Relaxed structures: Fd-3m Lu2Ti2O7(110) on Pnma SrV2O6(001)

1 cell of Lu2Ti2O7(110) on 2 of SrV2O6(001), with [1-10] along [010]; the film is strained by +3.8% and −2.8% in the plane and −0.2% along its normal. The learned potential PET-MAD placed the film on the substrate, for up to three pairs of terminations. DFT then relaxed up to 6 Å on each side of the interface, with the rest of the substrate held and the rest of the film rigid, and the same atoms of each slab alone.

The interface (24 Lu, 156 O, 12 Sr, 24 Ti and 24 V atoms), relaxed in r2SCAN+rVV10:
240
Lattice="7.2916 0 0 0 9.6631 0 0 0 53.76" pbc="T T F"
O 0.914 5.756 6.571
O 4.56 5.756 6.571
O 2.735 7.846 6.97
O 6.38 7.846 6.97
O 2.737 1.723 7.338
O 6.383 1.723 7.338
V 0.914 7.253 7.281
V 4.559 7.253 7.281
O 0.912 9.375 7.303
O 4.558 9.375 7.303
V 2.74 0.059 7.721
V 6.386 0.059 7.721
Sr 0.911 3.503 7.761
Sr 4.557 3.503 7.761
O 0.914 6.96 8.87
O 4.56 6.96 8.87
O 2.736 4.526 9.226
O 6.382 4.526 9.226
O 2.739 9.489 9.355
O 6.385 9.489 9.355
O 0.914 2.119 9.772
O 4.56 2.119 9.772
V 2.733 4.864 10.843
V 6.379 4.864 10.843
Sr 0.913 8.419 10.878
Sr 4.559 8.419 10.878
O 2.736 6.506 11.079
O 6.382 6.506 11.079
V 0.91 2.475 11.342
V 4.556 2.475 11.342
O 0.912 4.525 11.309
O 4.558 4.525 11.309
O 2.735 2.96 11.628
O 6.381 2.96 11.628
O 0.911 0.998 12.149
O 4.557 0.998 12.149
O 2.734 8.665 12.707
O 6.38 8.665 12.707
O 0.911 6.711 13.254
O 4.557 6.711 13.254
O 2.734 5.145 13.544
O 6.38 5.145 13.544
V 2.734 7.193 13.543
V 6.38 7.193 13.543
O 0.911 3.147 13.756
O 4.557 3.147 13.756
Sr 2.734 1.269 13.947
Sr 6.38 1.269 13.947
V 0.911 4.801 14.01
V 4.557 4.801 14.01
O 2.734 7.565 15.118
O 6.38 7.565 15.118
O 0.911 0.264 15.49
O 4.557 0.264 15.49
O 0.911 5.096 15.635
O 4.557 5.096 15.635
O 2.734 2.733 16.006
O 6.38 2.733 16.006
V 0.911 9.632 17.115
V 4.557 9.632 17.115
Sr 2.734 6.101 17.178
Sr 6.38 6.101 17.178
O 0.911 7.979 17.369
O 4.557 7.979 17.369
O 2.734 0.314 17.58
O 6.38 0.314 17.58
V 2.734 2.361 17.582
V 6.38 2.361 17.582
O 0.911 1.88 17.871
O 4.557 1.88 17.871
O 2.734 3.834 18.417
O 6.38 3.834 18.417
O 0.911 5.83 18.976
O 4.557 5.83 18.976
O 2.736 7.783 19.514
O 6.384 7.781 19.517
V 0.915 7.299 19.81
V 4.559 7.301 19.809
O 0.915 9.352 19.816
O 4.562 9.354 19.789
O 2.735 1.674 20.007
O 6.38 1.672 20.006
Sr 0.901 3.552 20.203
Sr 4.555 3.551 20.189
V 2.746 0.032 20.264
V 6.383 0.031 20.263
O 0.919 6.975 21.388
O 4.556 6.988 21.388
O 2.732 4.742 21.546
O 6.35 4.735 21.607
O 2.773 9.399 21.884
O 6.373 9.401 21.885
O 0.904 1.997 22.221
O 4.55 2.033 22.22
V 2.674 4.877 23.181
V 6.322 4.882 23.241
Sr 4.597 8.515 23.443
Sr 0.931 8.559 23.379
O 0.906 4.55 23.52
O 4.528 4.561 23.568
V 0.897 2.495 23.765
V 4.547 2.496 23.771
O 6.397 6.511 23.819
O 2.743 6.487 23.857
O 2.722 3.129 24.02
O 6.369 3.102 24.026
O 0.95 1.146 24.685
O 4.529 1.123 24.668
O 4.751 7.847 25.749
O 0.531 8.095 25.667
Ti 6.537 6.789 25.951
Lu 3.13 6.299 26.062
O 5.088 5.342 26.26
O 0.695 5.509 26.254
O 2.884 4.455 27.279
O 2.793 0.712 27.519
O 6.553 3.518 27.678
Ti 0.993 4.354 27.708
O 6.456 7.314 27.7
O 2.781 7.597 27.684
Lu 0.946 8.952 27.669
Lu 4.616 8.971 27.678
O 6.429 0.378 27.775
Ti 4.784 4.241 27.752
O 4.433 2.818 28.998
O 1.325 2.931 29.022
Ti 2.822 1.66 29.076
O 0.897 5.444 29.136
O 4.811 5.383 29.147
Lu 6.603 1.862 29.197
Ti 6.46 6.68 29.503
Lu 2.807 6.748 29.6
O 4.154 0.452 29.707
O 1.318 0.554 29.671
O 0.658 7.807 29.712
O 4.963 7.777 29.71
O 2.838 2.571 31.118
O 6.491 2.982 31.109
Lu 4.587 4.053 31.144
O 6.483 5.765 31.107
O 6.46 0.151 31.153
Lu 1.092 4.068 31.153
O 2.841 5.336 31.19
O 2.806 8.204 31.191
Ti 0.995 9.095 31.158
Ti 4.675 9.097 31.162
O 1.297 0.585 32.604
O 4.348 0.582 32.606
O 0.704 7.82 32.605
O 4.949 7.821 32.605
Ti 2.826 1.784 32.883
Lu 6.47 1.783 32.881
Lu 2.823 6.621 32.879
Ti 6.47 6.617 32.88
O 1.305 2.988 33.16
O 4.349 2.987 33.159
O 0.704 5.414 33.156
O 4.941 5.418 33.157
O 6.471 0.548 34.633
O 2.824 1.017 34.633
O 6.47 3.44 34.63
Ti 1.003 4.202 34.633
Ti 4.646 4.203 34.633
O 2.825 4.964 34.635
O 6.472 7.379 34.634
O 2.824 7.854 34.634
Lu 1.002 9.034 34.635
Lu 4.65 9.029 34.635
O 1.303 2.989 36.109
O 4.35 2.989 36.109
O 0.703 5.413 36.11
O 4.943 5.416 36.108
Ti 2.824 1.785 36.384
Lu 6.469 1.789 36.384
Lu 2.824 6.615 36.385
Ti 6.472 6.616 36.388
O 1.295 0.586 36.661
O 4.349 0.583 36.661
O 0.703 7.819 36.663
O 4.951 7.82 36.664
O 6.471 0.132 38.139
O 2.826 2.548 38.138
O 6.469 3.022 38.138
Lu 1.004 4.197 38.139
Lu 4.647 4.203 38.139
O 2.825 5.38 38.138
O 6.469 5.848 38.138
O 2.825 8.272 38.135
Ti 1 9.035 38.137
Ti 4.649 9.033 38.137
O 1.297 0.585 39.613
O 4.348 0.582 39.614
O 0.704 7.82 39.613
O 4.949 7.821 39.613
Ti 2.826 1.784 39.892
Lu 6.47 1.783 39.89
Lu 2.823 6.621 39.888
Ti 6.47 6.617 39.888
O 1.305 2.988 40.168
O 4.349 2.987 40.167
O 0.704 5.414 40.165
O 4.941 5.418 40.166
O 6.486 0.501 41.612
O 6.455 3.391 41.592
Ti 1.024 4.266 41.621
Ti 4.627 4.273 41.627
O 2.815 4.948 41.622
O 2.828 0.925 41.668
O 6.484 7.383 41.682
O 2.842 7.789 41.71
Lu 0.947 8.882 41.662
Lu 4.732 8.888 41.659
O 4.302 2.96 43.046
O 1.322 2.932 43.056
O 0.533 5.301 43.083
O 4.969 5.388 43.115
Lu 6.446 1.925 43.188
Ti 2.819 1.82 43.264
O 1.221 0.551 43.698
O 4.481 0.606 43.69
Ti 6.469 6.504 43.736
Lu 2.946 6.722 43.667
O 4.988 7.762 43.85
O 0.757 7.664 43.886
O 2.826 2.483 45.086
O 6.431 2.756 45.12
Lu 0.976 4.136 45.118
O 2.788 5.239 45.105
Ti 1.139 9.114 45.129
Lu 4.59 4.116 45.162
O 2.9 8.368 45.206
Ti 4.616 9.23 45.167
O 6.447 5.554 45.3
O 6.52 9.364 45.5
O 1.381 0.484 46.672
O 4.383 0.662 46.65
Lu 6.691 1.515 46.756
Ti 2.827 2.083 46.835
O 1.149 2.987 47.058
O 4.186 3.221 47.148

The strained slab of Fd-3m Lu2Ti2O7(110) alone (24 Lu, 84 O and 24 Ti atoms), relaxed in r2SCAN+rVV10:
132
Lattice="7.2916 0 0 0 9.6631 0 0 0 34.56" pbc="T T F"
O 0.491 8.114 6.581
O 4.777 7.824 6.692
Ti 6.469 6.944 6.874
Lu 3.078 6.338 6.977
O 5.024 5.333 7.065
O 0.776 5.545 7.084
O 2.883 4.555 8.222
O 2.794 0.701 8.401
O 6.558 3.548 8.527
Ti 0.976 4.416 8.546
Ti 4.795 4.28 8.599
O 6.477 7.319 8.625
O 2.784 7.588 8.588
Lu 0.934 8.935 8.575
Lu 4.613 8.964 8.618
O 6.423 0.385 8.662
O 4.426 2.826 9.826
Ti 2.818 1.679 9.948
O 1.336 2.946 9.867
Lu 6.613 1.899 10.047
O 4.849 5.385 10.031
O 0.866 5.45 10.028
Ti 6.466 6.665 10.428
Lu 2.797 6.74 10.502
O 4.148 0.464 10.604
O 1.31 0.57 10.559
O 0.666 7.808 10.619
O 4.961 7.777 10.608
O 2.842 2.579 11.999
O 6.493 2.977 11.984
Lu 1.101 4.059 12.031
Lu 4.59 4.053 12.03
O 6.48 5.753 12.014
Ti 0.989 9.11 12.048
O 6.46 0.143 12.055
O 2.844 5.333 12.082
O 2.808 8.204 12.084
Ti 4.67 9.103 12.054
O 1.299 0.593 13.499
O 4.35 0.59 13.5
O 0.706 7.828 13.499
O 4.951 7.829 13.499
Ti 2.828 1.792 13.778
Lu 6.471 1.791 13.776
Lu 2.825 6.629 13.774
Ti 6.472 6.625 13.774
O 1.307 2.996 14.054
O 4.351 2.995 14.053
O 0.705 5.422 14.051
O 4.943 5.426 14.052
O 6.473 0.556 15.528
O 2.825 1.025 15.528
O 6.472 3.448 15.525
Ti 1.005 4.209 15.527
Ti 4.648 4.211 15.528
O 2.827 4.972 15.529
O 6.473 7.387 15.529
O 2.826 7.862 15.529
Lu 1.003 9.042 15.529
Lu 4.652 9.037 15.529
O 1.305 2.997 17.004
O 4.351 2.997 17.004
O 0.704 5.421 17.005
O 4.945 5.424 17.003
Ti 2.826 1.793 17.279
Lu 6.471 1.797 17.278
Lu 2.826 6.622 17.28
Ti 6.474 6.623 17.282
O 1.297 0.594 17.556
O 4.351 0.591 17.555
O 0.705 7.827 17.558
O 4.952 7.827 17.558
O 6.473 0.14 19.034
O 2.828 2.555 19.033
O 6.471 3.03 19.033
Lu 1.006 4.205 19.034
Lu 4.649 4.211 19.034
O 2.827 5.388 19.032
O 6.471 5.856 19.032
O 2.826 8.28 19.029
Ti 1.002 9.043 19.032
Ti 4.651 9.041 19.032
O 1.299 0.593 20.507
O 4.35 0.59 20.509
O 0.706 7.828 20.508
O 4.951 7.829 20.508
Ti 2.828 1.792 20.787
Lu 6.471 1.791 20.784
Lu 2.825 6.629 20.782
Ti 6.472 6.625 20.783
O 1.307 2.996 21.063
O 4.351 2.995 21.062
O 0.705 5.422 21.06
O 4.943 5.426 21.06
O 6.488 0.509 22.507
O 6.457 3.399 22.486
Ti 1.026 4.274 22.516
Ti 4.629 4.281 22.522
O 2.817 4.956 22.517
O 2.83 0.933 22.562
O 6.486 7.391 22.576
O 2.844 7.797 22.604
Lu 0.949 8.89 22.557
Lu 4.734 8.896 22.554
O 4.303 2.968 23.941
O 1.324 2.94 23.951
O 0.535 5.309 23.978
O 4.971 5.395 24.009
Lu 6.448 1.933 24.083
Ti 2.821 1.828 24.159
O 1.223 0.559 24.593
O 4.482 0.614 24.585
Ti 6.471 6.512 24.631
Lu 2.948 6.73 24.561
O 4.99 7.77 24.744
O 0.759 7.672 24.78
O 2.828 2.491 25.981
O 6.433 2.764 26.015
Lu 0.978 4.144 26.013
O 2.789 5.247 26
Ti 1.141 9.122 26.024
Lu 4.592 4.124 26.056
O 2.902 8.376 26.101
Ti 4.618 9.238 26.061
O 6.449 5.562 26.194
O 6.522 9.372 26.395
O 4.385 0.67 27.545
O 1.383 0.492 27.567
Lu 6.693 1.523 27.651
Ti 2.829 2.091 27.73
O 1.151 2.995 27.952
O 4.187 3.229 28.043
